Relaxed crystal structures

RbCu2(SO4)2(OH)·H2O (Cm), relaxed in r2SCAN:
{"group": "Cm", "cell": {"a": 9.086, "b": 6.29, "c": 7.872, "beta": 117.2}, "sites": [["Rb", "2a", 0.0003, 0, -0.0007], ["Cu", "4b", 0.2469, 0.2449, 0.5024], ["H", "2a", 0.1994, 0, 0.709], ["H", "2a", 0.795, 0, 0.2843], ["H", "2a", 0.9705, 0, 0.483], ["S", "2a", 0.4278, 0, 0.2229], ["S", "2a", 0.5713, 0, 0.7761], ["O", "2a", 0.1529, 0, 0.5705], ["O", "2a", 0.322, 0, 0.3202], ["O", "2a", 0.3297, 0, 0.0165], ["O", "2a", 0.6696, 0, 0.9828], ["O", "2a", 0.6779, 0, 0.6795], ["O", "2a", 0.8408, 0, 0.4233], ["O", "4b", 0.0354, 0.3052, 0.282], ["O", "4b", 0.4638, 0.1946, 0.7163]]}

Sr2Cu2CoO2S2 (I4/mmm), relaxed in HSE06:
{"group": "I4/mmm", "cell": {"a": 3.989, "c": 17.805}, "sites": [["Sr", "4e", 0, 0, 0.4087], ["Cu", "4d", 0, 0.5, 0.25], ["Co", "2a", 0, 0, 0], ["O", "4c", 0, 0.5, 0], ["S", "4e", 0, 0, 0.172]]}

CaCuVO4(OH) (P212121), relaxed in r2SCAN:
{"group": "P2_12_12_1", "cell": {"a": 5.771, "b": 7.383, "c": 9.374}, "sites": [["Ca", "4a", 0.0241, 0.1288, 0.1779], ["Cu", "4a", 0.2512, 0.2544, 0.5], ["V", "4a", 0.0152, 0.6173, 0.6636], ["O", "4a", 0.005, 0.1082, 0.4305], ["O", "4a", 0.0045, 0.9332, 0.9566], ["O", "4a", 0.0787, 0.795, 0.5561], ["O", "4a", 0.2386, 0.1433, 0.7458], ["O", "4a", 0.2459, 0.6043, 0.7758], ["H", "4a", 0.0187, 0.9898, 0.4788]]}
